Relaxed structures from a DFT study of atomic H adsorbed on Mo(110) precovered with 1.7 PhEt per nm²

They can include metastable forms and reference structures, such as a clean host or a free molecule. Learned potentials proposed many of the starting structures, and made any amorphous part.

A slab (C24H31Mo100), relaxed in rev-vdW-DF2 with the first 50 atoms held:
155
Lattice="13.6343 0 0 -4.5448 12.8545 0 0 0 25" pbc="T T F"
Mo 0 0 6
Mo 2.727 0 6
Mo 5.454 0 6
Mo 8.181 0 6
Mo 10.907 0 6
Mo -0.909 2.571 6
Mo 1.818 2.571 6
Mo 4.545 2.571 6
Mo 7.272 2.571 6
Mo 9.998 2.571 6
Mo -1.818 5.142 6
Mo 0.909 5.142 6
Mo 3.636 5.142 6
Mo 6.363 5.142 6
Mo 9.089 5.142 6
Mo -2.727 7.713 6
Mo 0 7.713 6
Mo 2.727 7.713 6
Mo 5.454 7.713 6
Mo 8.181 7.713 6
Mo -3.636 10.284 6
Mo -0.909 10.284 6
Mo 1.818 10.284 6
Mo 4.545 10.284 6
Mo 7.272 10.284 6
Mo 0.909 1.286 8.226
Mo 3.636 1.286 8.226
Mo 6.363 1.286 8.226
Mo 9.089 1.286 8.226
Mo 11.816 1.286 8.226
Mo 0 3.856 8.226
Mo 2.727 3.856 8.226
Mo 5.454 3.856 8.226
Mo 8.181 3.856 8.226
Mo 10.907 3.856 8.226
Mo -0.909 6.427 8.226
Mo 1.818 6.427 8.226
Mo 4.545 6.427 8.226
Mo 7.272 6.427 8.226
Mo 9.999 6.427 8.226
Mo -1.818 8.998 8.226
Mo 0.909 8.998 8.226
Mo 3.636 8.998 8.226
Mo 6.363 8.998 8.226
Mo 9.089 8.998 8.226
Mo -2.727 11.569 8.226
Mo 0 11.569 8.226
Mo 2.727 11.569 8.226
Mo 5.454 11.569 8.226
Mo 8.181 11.569 8.226
Mo -0.898 2.556 10.449
Mo 1.816 2.573 10.436
Mo 10 2.574 10.448
Mo 6.357 5.134 10.446
Mo 9.08 5.149 10.449
Mo 3.642 5.154 10.436
Mo -0.004 7.708 10.446
Mo 8.179 7.704 10.438
Mo -3.628 10.296 10.436
Mo 1.814 10.28 10.444
Mo 9.084 12.851 10.445
Mo 2.734 -0.001 10.464
Mo 10.907 0.001 10.465
Mo 4.538 2.58 10.46
Mo 7.273 2.57 10.467
Mo -1.814 5.143 10.479
Mo 0.928 5.137 10.456
Mo 2.708 7.717 10.468
Mo 5.45 7.713 10.462
Mo 10.895 7.73 10.463
Mo -0.899 10.265 10.468
Mo 4.526 10.299 10.46
Mo 7.282 10.277 10.456
Mo 0.928 12.834 10.453
Mo 3.629 12.852 10.45
Mo 3.678 1.262 12.585
Mo 6.391 1.339 12.599
Mo 9.12 1.28 12.578
Mo 11.817 1.308 12.586
Mo 8.208 3.835 12.604
Mo 10.888 3.841 12.58
Mo 5.444 3.883 12.593
Mo -0.914 6.427 12.565
Mo 1.803 6.394 12.566
Mo 4.549 6.418 12.565
Mo -1.844 8.976 12.574
Mo 6.32 9.053 12.588
Mo -2.735 11.559 12.555
Mo 5.502 11.58 12.582
Mo 8.193 11.585 12.58
Mo 0.909 1.311 12.682
Mo 2.727 3.848 12.671
Mo 7.297 6.435 12.679
Mo 0.888 8.981 12.721
Mo 3.643 8.985 12.653
Mo 9.075 8.997 12.675
Mo 0.001 11.588 12.651
Mo 2.74 11.579 12.747
Mo -0.019 3.862 12.759
Mo 10.004 6.401 12.757
H 6.708 2.982 13.758
C 2.521 2.086 14.622
C 7.52 8.306 14.58
C 0.064 2.323 14.842
C 1.518 4.341 14.809
C 9.959 8.091 14.821
C 2.362 8.942 14.793
H 6.633 8.94 14.828
C 3.229 10.115 14.775
C 0.382 10.421 14.789
C 1.254 11.593 14.756
C 1.222 1.469 14.864
H 3.404 1.456 14.873
C 2.695 3.514 14.854
C 0.165 3.782 14.928
C 8.508 6.061 14.924
C 9.832 6.643 14.945
C 7.338 6.879 14.863
C 8.807 8.962 14.854
C 0.94 9.104 14.944
C 2.691 11.451 14.959
H 2.792 8.001 15.144
H 4.256 9.967 15.121
H -0.646 10.563 15.137
H 5.38 12.406 15.09
H 0.832 12.531 15.134
H 12.749 1.893 15.191
H 1.624 5.381 15.151
H -2.719 8.52 15.157
H 8.105 10.966 15.217
H 1.159 0.485 15.333
H 3.611 3.887 15.318
H 8.408 5.031 15.281
H 6.408 6.529 15.317
H 10.634 6.088 15.432
H 0.354 8.321 15.427
H -0.818 5.591 15.525
H 9.837 10.718 15.52
H 7.639 0.606 15.577
H 11.784 4.152 15.56
C 8.842 10.25 15.645
C -0.833 4.517 15.798
C 3.351 12.437 15.909
C 4.861 12.313 16.067
H 5.157 11.355 16.521
H 9.795 0.266 16.706
H 2.881 12.31 16.905
C 8.536 10.042 17.134
C -0.549 4.351 17.297
H 7.535 9.605 17.272
H -0.588 3.29 17.587
H 0.451 4.731 17.553
H 9.267 9.357 17.591
H 8.57 10.996 17.681
H -1.288 4.898 17.903

A slab (C24H31Mo100), relaxed in rev-vdW-DF2 with the first 50 atoms held:
155
Lattice="13.6343 0 0 -4.5448 12.8545 0 0 0 25" pbc="T T F"
Mo 0 0 6
Mo 2.727 0 6
Mo 5.454 0 6
Mo 8.181 0 6
Mo 10.907 0 6
Mo -0.909 2.571 6
Mo 1.818 2.571 6
Mo 4.545 2.571 6
Mo 7.272 2.571 6
Mo 9.998 2.571 6
Mo -1.818 5.142 6
Mo 0.909 5.142 6
Mo 3.636 5.142 6
Mo 6.363 5.142 6
Mo 9.089 5.142 6
Mo -2.727 7.713 6
Mo 0 7.713 6
Mo 2.727 7.713 6
Mo 5.454 7.713 6
Mo 8.181 7.713 6
Mo -3.636 10.284 6
Mo -0.909 10.284 6
Mo 1.818 10.284 6
Mo 4.545 10.284 6
Mo 7.272 10.284 6
Mo 0.909 1.286 8.226
Mo 3.636 1.286 8.226
Mo 6.363 1.286 8.226
Mo 9.089 1.286 8.226
Mo 11.816 1.286 8.226
Mo 0 3.856 8.226
Mo 2.727 3.856 8.226
Mo 5.454 3.856 8.226
Mo 8.181 3.856 8.226
Mo 10.907 3.856 8.226
Mo -0.909 6.427 8.226
Mo 1.818 6.427 8.226
Mo 4.545 6.427 8.226
Mo 7.272 6.427 8.226
Mo 9.999 6.427 8.226
Mo -1.818 8.998 8.226
Mo 0.909 8.998 8.226
Mo 3.636 8.998 8.226
Mo 6.363 8.998 8.226
Mo 9.089 8.998 8.226
Mo -2.727 11.569 8.226
Mo 0 11.569 8.226
Mo 2.727 11.569 8.226
Mo 5.454 11.569 8.226
Mo 8.181 11.569 8.226
Mo 1.824 2.563 10.444
Mo 10.014 2.573 10.438
Mo 3.646 5.147 10.449
Mo 6.367 5.121 10.448
Mo 8.187 7.705 10.434
Mo -3.62 10.287 10.448
Mo 1.817 10.277 10.437
Mo 9.087 12.84 10.448
Mo 3.646 12.85 10.437
Mo 2.713 -0.001 10.46
Mo 5.45 0.002 10.475
Mo 10.905 0.011 10.462
Mo -0.895 2.558 10.472
Mo 4.537 2.589 10.452
Mo 7.291 2.565 10.47
Mo 0.92 5.123 10.46
Mo 9.076 5.139 10.463
Mo 11.8 5.155 10.455
Mo -2.733 7.728 10.46
Mo 0.005 7.712 10.455
Mo 2.737 7.708 10.463
Mo 5.468 7.701 10.46
Mo -0.903 10.279 10.46
Mo 4.529 10.288 10.451
Mo 7.269 10.286 10.476
Mo 6.338 1.303 12.574
Mo 11.832 1.275 12.588
Mo 5.473 3.847 12.588
Mo 8.217 3.845 12.586
Mo 10.922 3.835 12.575
Mo -0.034 3.902 12.598
Mo -0.873 6.424 12.585
Mo 1.841 6.439 12.619
Mo 4.569 6.404 12.571
Mo -1.795 8.97 12.599
Mo 0.895 9.008 12.597
Mo 3.659 8.96 12.61
Mo 6.341 9.007 12.582
Mo 0.007 11.539 12.581
Mo -2.706 11.555 12.574
Mo 8.201 11.58 12.571
Mo 0.932 1.291 12.688
Mo 9.1 1.261 12.687
Mo 2.723 3.851 12.689
Mo 7.301 6.418 12.685
Mo 10.036 6.4 12.743
Mo 9.104 8.979 12.682
Mo 5.486 11.54 12.748
Mo 2.748 11.567 12.688
Mo 3.674 1.258 12.754
H 2.174 8.114 13.743
C 7.449 0.431 14.584
C 1.174 3.123 14.588
C 7.549 8.266 14.584
H 6.562 1.06 14.835
C 3.616 2.903 14.818
H 0.29 3.754 14.848
C 9.989 8.03 14.831
H 6.663 8.894 14.84
C 9.902 0.262 14.895
C 2.163 0.874 14.91
C 8.731 1.082 14.87
C 3.49 1.454 14.938
C 0.994 1.696 14.873
C 2.465 3.775 14.864
C 8.526 6.011 14.905
C 9.857 6.584 14.935
C 7.361 6.839 14.871
C 8.844 8.911 14.857
C 3.936 11.067 14.853
C 5.258 11.67 14.942
C 2.727 11.851 14.867
H 10.84 0.709 15.246
H 4.574 3.331 15.153
H -2.686 8.453 15.165
H 3.856 10.025 15.192
H 8.22 10.949 15.2
H 0.6 11.778 15.211
H 0.07 1.346 15.34
H 8.75 2.07 15.335
H 8.419 4.979 15.255
H 1.742 5.747 15.329
H 6.435 6.496 15.338
H -2.478 12.696 15.264
H 4.284 0.902 15.444
H 10.664 6.016 15.402
H 6.048 11.112 15.45
H 3.485 5.528 15.563
H 1.455 10.276 15.569
H -3.714 10.618 15.556
C 2.506 5.033 15.701
C 8.904 10.196 15.651
C 1.533 11.373 15.661
C 8.549 10.001 17.132
C 1.606 11.778 17.141
C 2.262 4.751 17.19
H 7.531 9.597 17.246
H 6.201 0.019 17.252
H 1.276 4.287 17.345
H 3.024 4.064 17.588
H 9.245 9.292 17.606
H 2.504 11.354 17.616
H 8.601 10.954 17.68
H 0.724 11.42 17.692
H 2.296 5.681 17.778

A slab (C24H31Mo100), relaxed in rev-vdW-DF2 with the first 50 atoms held:
155
Lattice="13.6343 0 0 -4.5448 12.8545 0 0 0 25" pbc="T T F"
Mo 0 0 6
Mo 2.727 0 6
Mo 5.454 0 6
Mo 8.181 0 6
Mo 10.907 0 6
Mo -0.909 2.571 6
Mo 1.818 2.571 6
Mo 4.545 2.571 6
Mo 7.272 2.571 6
Mo 9.998 2.571 6
Mo -1.818 5.142 6
Mo 0.909 5.142 6
Mo 3.636 5.142 6
Mo 6.363 5.142 6
Mo 9.089 5.142 6
Mo -2.727 7.713 6
Mo 0 7.713 6
Mo 2.727 7.713 6
Mo 5.454 7.713 6
Mo 8.181 7.713 6
Mo -3.636 10.284 6
Mo -0.909 10.284 6
Mo 1.818 10.284 6
Mo 4.545 10.284 6
Mo 7.272 10.284 6
Mo 0.909 1.286 8.226
Mo 3.636 1.286 8.226
Mo 6.363 1.286 8.226
Mo 9.089 1.286 8.226
Mo 11.816 1.286 8.226
Mo 0 3.856 8.226
Mo 2.727 3.856 8.226
Mo 5.454 3.856 8.226
Mo 8.181 3.856 8.226
Mo 10.907 3.856 8.226
Mo -0.909 6.427 8.226
Mo 1.818 6.427 8.226
Mo 4.545 6.427 8.226
Mo 7.272 6.427 8.226
Mo 9.999 6.427 8.226
Mo -1.818 8.998 8.226
Mo 0.909 8.998 8.226
Mo 3.636 8.998 8.226
Mo 6.363 8.998 8.226
Mo 9.089 8.998 8.226
Mo -2.727 11.569 8.226
Mo 0 11.569 8.226
Mo 2.727 11.569 8.226
Mo 5.454 11.569 8.226
Mo 8.181 11.569 8.226
Mo 13.628 0.001 10.444
Mo 1.816 2.583 10.435
Mo 7.265 2.57 10.433
Mo 9.09 5.142 10.426
Mo -2.719 7.719 10.434
Mo -0.006 7.725 10.45
Mo 2.727 7.704 10.449
Mo -0.899 10.293 10.441
Mo 7.263 10.285 10.436
Mo 0.897 12.846 10.45
Mo 2.713 0.013 10.473
Mo 8.174 0.008 10.459
Mo -0.888 2.567 10.452
Mo 4.548 2.551 10.453
Mo 10.01 2.567 10.48
Mo 3.651 5.125 10.462
Mo 6.383 5.143 10.458
Mo 11.79 5.141 10.454
Mo 0.882 5.154 10.468
Mo 5.446 7.721 10.451
Mo 8.184 7.705 10.473
Mo -3.638 10.287 10.475
Mo 1.825 10.28 10.473
Mo 4.546 10.295 10.462
Mo 6.376 12.839 10.452
Mo 3.625 1.308 12.583
Mo 9.097 1.257 12.574
Mo 0.014 3.852 12.577
Mo 2.718 3.861 12.572
Mo 10.933 3.867 12.57
Mo 1.845 6.431 12.587
Mo 4.52 6.446 12.6
Mo 7.227 6.436 12.582
Mo 0.942 8.981 12.605
Mo 3.669 8.973 12.607
Mo 6.362 8.988 12.595
Mo 9.023 9.001 12.588
Mo -2.688 11.544 12.584
Mo 2.731 11.529 12.614
Mo -0.015 11.587 12.595
Mo 5.429 11.564 12.594
Mo 0.897 1.275 12.707
Mo 6.359 1.316 12.685
Mo 11.787 1.317 12.744
Mo 5.425 3.88 12.742
Mo 8.162 3.867 12.653
Mo -0.877 6.424 12.743
Mo 10.02 6.436 12.666
Mo -1.825 8.988 12.679
Mo 8.175 11.575 12.698
H 1.265 10.675 13.74
C 7.97 2.13 14.62
C 10.196 8.121 14.625
C -3.9 12.346 14.594
C -0.355 1.733 14.83
C 5.518 2.371 14.842
C 8.141 3.565 14.836
C 6.96 4.389 14.787
C 11.284 5.903 14.786
C -0.972 7.969 14.826
C 0.844 0.926 14.875
C 11.946 1.152 14.927
C 6.671 1.518 14.869
H 8.844 1.496 14.88
C 5.608 3.83 14.914
C -1.015 6.506 14.911
C 10.075 6.685 14.852
H 9.292 8.707 14.894
C -2.157 8.781 14.86
H -3.016 11.724 14.86
C 8.443 11.722 14.89
C 7.286 12.559 14.891
H 11.22 4.854 15.116
H 7.058 5.434 15.121
H 4.574 1.944 15.196
H -0.259 2.764 15.191
H -0.039 8.429 15.178
H 6.336 12.125 15.224
H 6.609 0.531 15.332
H 9.044 3.938 15.325
H 9.189 6.284 15.35
H 11.165 1.727 15.431
H -2.121 9.747 15.368
H 8.393 10.737 15.355
H 2.88 0.778 15.504
H 3.58 4.248 15.507
H 0.088 4.759 15.513
H 4.644 5.651 15.527
H 2.186 2.409 15.65
H 1.013 6.255 15.567
C 1.97 1.336 15.796
C 4.603 4.573 15.775
C 0.017 5.826 15.79
C 1.652 1.061 17.273
C 4.845 4.365 17.276
C -0.295 5.96 17.286
H -3.095 12.847 17.441
H 4.77 3.3 17.543
H -1.27 5.508 17.527
H 0.763 1.625 17.593
H 5.849 4.712 17.566
H -0.333 7.017 17.588
H 2.494 1.354 17.919
H 4.107 4.921 17.874
H 0.472 5.458 17.895

A slab (C24H31Mo100), relaxed in rev-vdW-DF2 with the first 50 atoms held:
155
Lattice="13.6343 0 0 -4.5448 12.8545 0 0 0 25" pbc="T T F"
Mo 0 0 6
Mo 2.727 0 6
Mo 5.454 0 6
Mo 8.181 0 6
Mo 10.907 0 6
Mo -0.909 2.571 6
Mo 1.818 2.571 6
Mo 4.545 2.571 6
Mo 7.272 2.571 6
Mo 9.998 2.571 6
Mo -1.818 5.142 6
Mo 0.909 5.142 6
Mo 3.636 5.142 6
Mo 6.363 5.142 6
Mo 9.089 5.142 6
Mo -2.727 7.713 6
Mo 0 7.713 6
Mo 2.727 7.713 6
Mo 5.454 7.713 6
Mo 8.181 7.713 6
Mo -3.636 10.284 6
Mo -0.909 10.284 6
Mo 1.818 10.284 6
Mo 4.545 10.284 6
Mo 7.272 10.284 6
Mo 0.909 1.286 8.226
Mo 3.636 1.286 8.226
Mo 6.363 1.286 8.226
Mo 9.089 1.286 8.226
Mo 11.816 1.286 8.226
Mo 0 3.856 8.226
Mo 2.727 3.856 8.226
Mo 5.454 3.856 8.226
Mo 8.181 3.856 8.226
Mo 10.907 3.856 8.226
Mo -0.909 6.427 8.226
Mo 1.818 6.427 8.226
Mo 4.545 6.427 8.226
Mo 7.272 6.427 8.226
Mo 9.999 6.427 8.226
Mo -1.818 8.998 8.226
Mo 0.909 8.998 8.226
Mo 3.636 8.998 8.226
Mo 6.363 8.998 8.226
Mo 9.089 8.998 8.226
Mo -2.727 11.569 8.226
Mo 0 11.569 8.226
Mo 2.727 11.569 8.226
Mo 5.454 11.569 8.226
Mo 8.181 11.569 8.226
Mo -0.898 2.558 10.45
Mo 1.814 2.571 10.439
Mo 10.001 2.573 10.445
Mo 6.359 5.132 10.447
Mo 9.08 5.149 10.447
Mo 3.643 5.154 10.437
Mo -0.003 7.709 10.444
Mo 8.18 7.705 10.439
Mo -3.628 10.297 10.437
Mo 1.815 10.279 10.443
Mo 3.63 12.85 10.449
Mo 9.084 12.851 10.444
Mo 2.733 -0.001 10.466
Mo 10.908 0 10.464
Mo 4.534 2.583 10.463
Mo 7.273 2.569 10.466
Mo -1.816 5.144 10.474
Mo 0.93 5.136 10.461
Mo 2.708 7.717 10.467
Mo 5.45 7.712 10.465
Mo 10.895 7.731 10.461
Mo -0.9 10.266 10.469
Mo 4.527 10.298 10.461
Mo 7.282 10.275 10.457
Mo 0.926 12.834 10.453
Mo 3.684 1.272 12.588
Mo 6.39 1.335 12.594
Mo 9.12 1.276 12.576
Mo 11.818 1.303 12.584
Mo 8.211 3.833 12.6
Mo 10.89 3.834 12.574
Mo 5.45 3.882 12.595
Mo -0.914 6.43 12.556
Mo 1.801 6.397 12.57
Mo 4.545 6.419 12.561
Mo -1.844 8.977 12.573
Mo 6.321 9.048 12.591
Mo -2.733 11.566 12.557
Mo 5.503 11.576 12.582
Mo 8.192 11.582 12.582
Mo 0.899 1.315 12.682
Mo 2.731 3.845 12.691
Mo 7.3 6.434 12.682
Mo 0.888 8.982 12.72
Mo 3.643 8.986 12.654
Mo 9.078 8.996 12.677
Mo 0.002 11.589 12.651
Mo 2.74 11.579 12.748
Mo -0.031 3.867 12.753
Mo 10.009 6.398 12.752
H 6.731 2.977 13.745
C 2.571 2.172 14.596
C 7.526 8.28 14.583
C 1.529 4.391 14.811
C 9.968 8.076 14.818
C 2.36 8.942 14.791
H 6.636 8.908 14.835
C 3.227 10.115 14.777
C 0.38 10.421 14.789
C 1.251 11.593 14.755
C 1.286 1.516 14.865
H 3.465 1.556 14.855
C 0.114 2.336 14.908
C 2.742 3.606 14.87
C 0.208 3.782 14.936
C 8.527 6.04 14.922
C 9.849 6.627 14.943
C 7.353 6.852 14.867
C 8.811 8.942 14.855
C 0.937 9.103 14.943
C 2.689 11.451 14.96
H 1.605 5.437 15.147
H 2.791 8 15.141
H 4.253 9.966 15.124
H -0.648 10.562 15.138
H 5.379 12.402 15.1
H 0.829 12.531 15.131
H -2.712 8.511 15.153
H 8.096 10.938 15.236
H 1.269 0.528 15.331
H 12.813 1.889 15.261
H 4.844 3.625 15.339
H 8.433 5.008 15.274
H 6.427 6.496 15.326
H -0.59 4.348 15.422
H 10.659 6.072 15.422
H 0.352 8.32 15.426
H 9.83 10.701 15.532
H 7.638 0.606 15.578
H 4.021 5.178 15.562
C 3.906 4.088 15.706
C 8.84 10.224 15.655
C 3.347 12.437 15.912
C 4.857 12.309 16.075
H 5.149 11.349 16.529
H 9.79 0.26 16.716
H 2.874 12.311 16.906
C 8.54 10.001 17.144
C 3.727 3.768 17.197
H 7.542 9.556 17.281
H 3.643 2.682 17.358
H 2.813 4.238 17.592
H 9.277 9.317 17.593
H 8.568 10.95 17.699
H 4.583 4.133 17.785

A slab (C24H30Mo100), relaxed in rev-vdW-DF2 with the first 50 atoms held:
154
Lattice="13.6343 0 0 -4.5448 12.8545 0 0 0 25" pbc="T T F"
Mo 0 0 6
Mo 2.727 0 6
Mo 5.454 0 6
Mo 8.181 0 6
Mo 10.907 0 6
Mo -0.909 2.571 6
Mo 1.818 2.571 6
Mo 4.545 2.571 6
Mo 7.272 2.571 6
Mo 9.998 2.571 6
Mo -1.818 5.142 6
Mo 0.909 5.142 6
Mo 3.636 5.142 6
Mo 6.363 5.142 6
Mo 9.089 5.142 6
Mo -2.727 7.713 6
Mo 0 7.713 6
Mo 2.727 7.713 6
Mo 5.454 7.713 6
Mo 8.181 7.713 6
Mo -3.636 10.284 6
Mo -0.909 10.284 6
Mo 1.818 10.284 6
Mo 4.545 10.284 6
Mo 7.272 10.284 6
Mo 0.909 1.286 8.226
Mo 3.636 1.286 8.226
Mo 6.363 1.286 8.226
Mo 9.089 1.286 8.226
Mo 11.816 1.286 8.226
Mo 0 3.856 8.226
Mo 2.727 3.856 8.226
Mo 5.454 3.856 8.226
Mo 8.181 3.856 8.226
Mo 10.907 3.856 8.226
Mo -0.909 6.427 8.226
Mo 1.818 6.427 8.226
Mo 4.545 6.427 8.226
Mo 7.272 6.427 8.226
Mo 9.999 6.427 8.226
Mo -1.818 8.998 8.226
Mo 0.909 8.998 8.226
Mo 3.636 8.998 8.226
Mo 6.363 8.998 8.226
Mo 9.089 8.998 8.226
Mo -2.727 11.569 8.226
Mo 0 11.569 8.226
Mo 2.727 11.569 8.226
Mo 5.454 11.569 8.226
Mo 8.181 11.569 8.226
Mo 8.19 0 10.437
Mo 1.822 2.563 10.444
Mo 10.013 2.572 10.438
Mo 6.365 5.122 10.45
Mo 3.647 5.15 10.45
Mo 8.185 7.704 10.435
Mo -3.619 10.286 10.447
Mo 1.823 10.279 10.434
Mo 9.087 12.84 10.447
Mo 5.45 0.003 10.476
Mo 10.904 0.01 10.461
Mo -0.896 2.557 10.471
Mo 4.536 2.59 10.452
Mo 7.289 2.566 10.469
Mo 0.918 5.13 10.463
Mo 9.075 5.14 10.461
Mo 11.797 5.152 10.455
Mo -2.733 7.726 10.463
Mo 0.007 7.707 10.451
Mo 2.734 7.711 10.461
Mo 5.465 7.7 10.463
Mo -0.899 10.276 10.464
Mo 4.526 10.289 10.451
Mo 7.269 10.286 10.477
Mo -1.831 12.853 10.461
Mo 6.337 1.302 12.576
Mo 11.831 1.27 12.585
Mo 8.211 3.846 12.586
Mo 10.918 3.837 12.574
Mo -0.043 3.897 12.604
Mo 5.468 3.854 12.586
Mo -0.867 6.418 12.594
Mo 1.814 6.436 12.595
Mo 4.541 6.426 12.577
Mo -1.789 8.969 12.596
Mo 0.92 8.99 12.585
Mo 3.647 8.981 12.591
Mo 6.338 9.013 12.582
Mo 0.011 11.533 12.579
Mo -2.706 11.555 12.574
Mo 8.205 11.578 12.571
Mo 0.932 1.288 12.689
Mo 9.097 1.265 12.688
Mo 2.72 3.847 12.687
Mo 7.293 6.42 12.681
Mo 10.035 6.398 12.743
Mo 9.107 8.978 12.683
Mo 2.75 11.565 12.691
Mo 3.674 1.258 12.751
Mo 5.49 11.546 12.754
C 7.446 0.43 14.585
C 1.164 3.107 14.586
C 7.546 8.269 14.578
H 6.558 1.058 14.836
C 3.606 2.9 14.817
H 0.275 3.733 14.847
C 9.984 8.025 14.84
H 6.661 8.898 14.833
C 3.935 11.066 14.85
C 9.898 0.263 14.902
C 2.164 0.864 14.908
C 8.727 1.083 14.872
C 3.489 1.451 14.938
C 0.992 1.68 14.875
C 2.451 3.767 14.861
C 8.515 6.011 14.899
C 9.847 6.58 14.936
C 7.353 6.842 14.865
C 8.843 8.909 14.859
C 5.256 11.671 14.945
C 2.725 11.851 14.868
H 4.561 3.333 15.151
H 8.404 4.978 15.249
H -2.69 8.445 15.174
H 3.853 10.022 15.184
H 8.226 10.951 15.197
H 0.596 11.766 15.212
H 10.835 0.711 15.253
H 0.069 1.324 15.339
H 8.745 2.07 15.337
H 1.72 5.737 15.324
H 6.427 6.504 15.335
H -2.472 12.685 15.26
H 4.285 0.904 15.448
H 10.652 6.007 15.401
H 6.046 11.114 15.454
H 3.46 5.524 15.565
H 1.462 10.274 15.579
H -3.714 10.611 15.571
C 2.484 5.024 15.7
C 8.901 10.194 15.654
C 1.532 11.373 15.665
C 8.527 9.999 17.13
C 1.601 11.788 17.142
H 6.187 0.029 17.246
C 2.233 4.74 17.187
H 7.503 9.608 17.232
H 1.248 4.273 17.338
H 2.995 4.055 17.589
H 9.209 9.281 17.611
H 2.501 11.373 17.62
H 8.585 10.95 17.682
H 0.72 11.427 17.694
H 2.263 5.67 17.776
